Relaxed surfaces of PtTe2 (P-3m1)

Miller indices refer to the conventional cell with roughly a = 4.0 Å, c = 5.2 Å. A slab's termination, or an adsorbate's site, needn't be the most stable one. Unless it was free, the lattice is the bulk crystal's, which may come from another functional.

A (0001) slab with S added as an adsorbate (Pt6STe12), relaxed in r2SCAN with the first 9 atoms held:
19
Lattice="0 6.9995 0 -6.0618 3.4998 0 0 0 22.2822" pbc="T T F"
Te -2.021 1.167 5.75
Te -4.041 4.666 5.75
Te 0 4.666 5.75
Pt 0 0 7.138
Pt -2.021 3.5 7.138
Pt -4.041 7 7.138
Te -4.041 2.333 8.487
Te 0 2.333 8.487
Te -2.021 5.833 8.487
Te -1.999 1.179 11.286
Te 0 4.641 11.286
Te -4.063 4.679 11.286
Pt -2.048 3.516 12.655
Pt -4.014 7.015 12.655
Pt 0 6.968 12.655
Te -4.041 2.333 14.044
Te 0 2.333 13.984
Te -2.021 5.833 14.044
S 0 2.333 16.238

A (0001) slab with S added as an adsorbate (Pt6STe12), relaxed in r2SCAN with the first 9 atoms held:
19
Lattice="0 6.9995 0 -6.0618 3.4998 0 0 0 22.2822" pbc="T T F"
Te -2.021 1.167 5.75
Te -4.041 4.666 5.75
Te 0 4.666 5.75
Pt 0 0 7.138
Pt -2.021 3.5 7.138
Pt -4.041 7 7.138
Te -4.041 2.333 8.487
Te 0 2.333 8.487
Te -2.021 5.833 8.487
Te -1.912 1.104 11.03
Te -3.962 4.685 11.301
Te -6.038 8.089 11.301
Pt -2.013 3.385 12.549
Pt -6.041 3.488 12.524
Pt -3.938 7.05 12.549
Te -4.034 2.329 13.919
Te -0.17 2.2 14.066
Te -1.99 6.047 14.066
S -1.643 0.949 15.682

A (0001) slab with S added as an adsorbate (Pt6STe12), relaxed in r2SCAN with the first 9 atoms held:
19
Lattice="0 6.9995 0 -6.0618 3.4998 0 0 0 22.2822" pbc="T T F"
Te -2.021 1.167 5.75
Te -4.041 4.666 5.75
Te 0 4.666 5.75
Pt 0 0 7.138
Pt -2.021 3.5 7.138
Pt -4.041 7 7.138
Te -4.041 2.333 8.487
Te 0 2.333 8.487
Te -2.021 5.833 8.487
Te -2.021 1.167 11.005
Te -4.041 4.666 11.299
Te 0 4.666 11.299
Pt -0.045 0.026 12.53
Pt -2.021 3.448 12.53
Pt -3.997 7.025 12.53
Te -3.914 2.26 14.003
Te -0.127 2.26 14.003
Te -2.021 5.98 14.003
S -2.021 1.167 15.57

A (0001) slab with C added as an adsorbate (CPt6Te12), relaxed in r2SCAN with the first 9 atoms held:
19
Lattice="0 6.9995 0 -6.0618 3.4998 0 0 0 22.2822" pbc="T T F"
Te -2.021 1.167 5.75
Te -4.041 4.666 5.75
Te 0 4.666 5.75
Pt 0 0 7.138
Pt -2.021 3.5 7.138
Pt -4.041 7 7.138
Te -4.041 2.333 8.487
Te 0 2.333 8.487
Te -2.021 5.833 8.487
Te -0.034 4.687 11.166
Te -2.027 8.12 11.267
Te -4.075 4.854 11.443
Pt -2.031 3.591 12.511
Pt -6.033 10.462 12.597
Pt -4.042 7.189 12.781
Te -3.955 2.56 13.975
C -0.341 1.062 14.25
Te -0.117 3.102 14.338
Te -1.824 6.718 14.639

A (0001) slab with C added as an adsorbate (CPt6Te12), relaxed in r2SCAN with the first 9 atoms held:
19
Lattice="0 6.9995 0 -6.0618 3.4998 0 0 0 22.2822" pbc="T T F"
Te -2.021 1.167 5.75
Te -4.041 4.666 5.75
Te 0 4.666 5.75
Pt 0 0 7.138
Pt -2.021 3.5 7.138
Pt -4.041 7 7.138
Te -4.041 2.333 8.487
Te 0 2.333 8.487
Te -2.021 5.833 8.487
Te 0 4.679 11.131
Te -2.006 1.331 11.291
Te -4.056 4.83 11.291
Pt 0 0.006 12.506
Pt -2.031 3.709 12.636
Pt -4.03 7.209 12.636
Te -4.071 2.613 14.04
Te -1.991 6.112 14.04
C 0 0.884 14.309
Te 0 2.982 14.321

A (0001) slab with CO added as an adsorbate (COPt6Te12), relaxed in r2SCAN with the first 9 atoms held:
20
Lattice="0 6.9995 0 -6.0618 3.4998 0 0 0 22.2822" pbc="T T F"
Te -2.021 1.167 5.75
Te -4.041 4.666 5.75
Te 0 4.666 5.75
Pt 0 0 7.138
Pt -2.021 3.5 7.138
Pt -4.041 7 7.138
Te -4.041 2.333 8.487
Te 0 2.333 8.487
Te -2.021 5.833 8.487
Te -2.023 1.168 11.287
Te -4.045 4.667 11.287
Te -0.002 4.669 11.287
Pt -0.003 0.001 12.636
Pt -2.024 3.501 12.634
Pt -4.044 7.002 12.634
Te -4.044 2.335 14.026
Te -0.002 2.337 14.024
Te -2.025 5.832 14.024
C -0.973 0.569 17.461
O -0.024 0.024 17.731
